Relaxed structures: P42/mnm SnO2(100) on I4/mmm Na2HgO2(001)

3 cells of SnO2(100) on 4 of Na2HgO2(001), with [010] along [1-10]; the film is strained by −0.3% and −1.5% in the plane and +1.2% along its normal. The learned potential PET-MAD placed the film on the substrate, for up to three pairs of terminations. DFT then relaxed up to 6 Å on each side of the interface, with the rest of the substrate held and the rest of the film rigid, and the same atoms of each slab alone.

The interface (12 Hg, 24 Na, 72 O and 24 Sn atoms), relaxed in r2SCAN+rVV10:
132
Lattice="3.349 3.349 0 -6.698 6.698 0 0 0 53.76" pbc="T T F"
Na -1.667 1.675 7.218
Na -5.016 5.024 7.218
Na -1.667 5.023 7.218
Na -5.016 8.373 7.218
O -3.339 3.348 7.538
O 0.01 3.348 7.538
O -6.688 6.697 7.538
O -3.339 6.697 7.538
Hg -3.342 3.352 9.531
Hg 0.007 3.351 9.531
Hg -6.691 6.7 9.531
Hg -3.342 6.7 9.531
O -0.002 3.348 11.513
O 3.346 3.348 11.513
O -3.351 6.697 11.513
O -0.002 6.697 11.513
Na -1.674 1.674 11.874
Na 1.675 1.674 11.874
Na -5.023 5.024 11.874
Na -1.674 5.023 11.874
Na 0 0 13.8
Na -3.349 3.349 13.8
Na 0 3.349 13.8
Na -3.349 6.698 13.8
O -1.675 1.674 14.17
O 1.675 1.674 14.17
O -5.024 5.023 14.17
O -1.674 5.023 14.17
Hg -1.674 1.674 16.165
Hg 1.675 1.674 16.165
Hg -5.023 5.024 16.165
Hg -1.674 5.023 16.165
O -1.674 1.674 18.16
O 1.675 1.674 18.16
O -5.023 5.024 18.16
O -1.674 5.023 18.16
Na 0 0 18.53
Na -3.349 3.349 18.53
Na 0 3.349 18.53
Na -3.349 6.698 18.53
Na 1.673 1.674 20.476
Na -1.676 5.023 20.479
Na 1.667 5.02 20.476
Na -1.679 8.367 20.476
O -0.002 3.349 20.816
O -3.35 6.697 20.816
O 3.348 3.349 20.867
O -0.001 6.698 20.879
Hg -0.045 3.32 22.795
Hg 3.338 3.344 22.85
Hg -3.382 6.657 22.795
Hg -0.011 6.69 22.866
O -0.08 3.285 24.756
O 3.322 3.33 24.822
O -3.42 6.627 24.757
O -0.032 6.674 24.836
Na 1.614 4.907 25.235
Na -1.798 8.321 25.231
Na 1.67 1.673 25.33
Na -1.694 5.014 25.34
O 1.3 3.581 27.483
O -3.177 8.047 27.485
O -1.085 5.667 27.597
Sn 2.802 2.856 28.616
Sn 0.525 5.048 28.626
Sn -1.707 7.276 28.626
O -3.143 3.61 29.434
O -0.92 1.379 29.479
O -5.373 5.832 29.477
O 1.816 1.87 30.092
O -0.411 4.103 30.134
O -2.65 6.341 30.136
Sn 0.021 2.304 31.043
Sn -2.223 4.53 31.037
Sn -4.449 6.773 31.043
O 0.466 0.521 31.945
O -1.773 2.747 31.94
O -4.006 4.979 31.939
O 1.034 3.317 32.505
O -1.204 5.548 32.503
O -3.436 7.786 32.505
Sn 2.804 2.858 33.438
Sn 0.572 5.091 33.438
Sn -1.661 7.324 33.438
O -1.012 1.279 34.376
O -3.245 3.512 34.376
O -5.477 5.745 34.376
O 1.78 1.837 34.904
O -0.452 4.069 34.904
O -2.685 6.302 34.904
Sn 0.014 2.299 35.842
Sn -2.218 4.532 35.842
Sn -4.451 6.764 35.842
O 0.48 0.527 36.779
O -1.752 2.76 36.779
O -3.985 4.993 36.779
O 1.038 3.319 37.309
O -1.195 5.552 37.309
O -3.427 7.785 37.309
Sn 2.804 2.858 38.246
Sn 0.572 5.091 38.246
Sn -1.661 7.324 38.246
O -1.012 1.279 39.185
O -3.245 3.512 39.185
O -5.477 5.745 39.185
O 1.78 1.837 39.713
O -0.452 4.069 39.713
O -2.685 6.302 39.713
Sn 0.014 2.299 40.651
Sn -2.218 4.532 40.651
Sn -4.451 6.764 40.651
O 0.469 0.521 41.566
O -1.764 2.754 41.566
O -3.996 4.987 41.566
O 1.024 3.309 42.14
O -1.209 5.541 42.14
O -3.441 7.774 42.14
Sn 2.811 2.863 43.05
Sn 0.578 5.096 43.05
Sn -1.654 7.328 43.05
O -0.959 1.326 43.933
O -3.191 3.558 43.933
O -5.424 5.791 43.933
O 1.885 1.934 44.618
O -0.348 4.167 44.618
O -2.581 6.399 44.618
Sn -0.019 2.263 45.472
Sn -2.251 4.496 45.472
Sn -4.484 6.728 45.472
O 0.664 0.712 46.512
O -1.569 2.945 46.512
O -3.801 5.178 46.512

The strained slab of P42/mnm SnO2(100) alone (48 O and 24 Sn atoms), relaxed in r2SCAN+rVV10:
72
Lattice="3.349 3.349 0 -6.698 6.698 0 0 0 32" pbc="T T F"
O 1.197 3.486 6.542
O -1.036 5.719 6.542
O -3.269 7.951 6.542
Sn 2.751 2.807 7.58
Sn 0.518 5.04 7.58
Sn -1.714 7.273 7.58
O -0.923 1.367 8.431
O -3.156 3.599 8.431
O -5.388 5.832 8.431
O 1.817 1.873 9.116
O -0.416 4.106 9.116
O -2.649 6.338 9.116
Sn 0.003 2.292 9.998
Sn -2.23 4.525 9.998
Sn -4.463 6.757 9.998
O 0.45 0.506 10.909
O -1.783 2.739 10.909
O -4.016 4.972 10.909
O 1.011 3.301 11.477
O -1.222 5.533 11.477
O -3.454 7.766 11.477
Sn 2.789 2.846 12.393
Sn 0.557 5.079 12.393
Sn -1.676 7.311 12.393
O -1.027 1.267 13.332
O -3.26 3.499 13.332
O -5.493 5.732 13.332
O 1.765 1.824 13.86
O -0.468 4.057 13.86
O -2.7 6.29 13.86
Sn -0.001 2.287 14.798
Sn -2.234 4.519 14.798
Sn -4.466 6.752 14.798
O 0.465 0.515 15.735
O -1.768 2.748 15.735
O -4 4.98 15.735
O 1.023 3.307 16.265
O -1.21 5.54 16.265
O -3.442 7.772 16.265
Sn 2.789 2.846 17.202
Sn 0.557 5.079 17.202
Sn -1.676 7.311 17.202
O -1.027 1.267 18.14
O -3.26 3.499 18.14
O -5.493 5.732 18.14
O 1.765 1.824 18.669
O -0.468 4.057 18.669
O -2.7 6.29 18.669
Sn -0.001 2.287 19.607
Sn -2.234 4.519 19.607
Sn -4.466 6.752 19.607
O 0.454 0.509 20.522
O -1.779 2.742 20.522
O -4.012 4.974 20.522
O 1.009 3.297 21.096
O -1.224 5.529 21.096
O -3.456 7.762 21.096
Sn 2.796 2.851 22.006
Sn 0.563 5.083 22.006
Sn -1.67 7.316 22.006
O -0.974 1.313 22.888
O -3.207 3.546 22.888
O -5.439 5.779 22.888
O 1.87 1.922 23.574
O -0.363 4.154 23.574
O -2.596 6.387 23.574
Sn -0.034 2.251 24.428
Sn -2.267 4.484 24.428
Sn -4.499 6.716 24.428
O 0.649 0.7 25.468
O -1.584 2.933 25.468
O -3.816 5.165 25.468
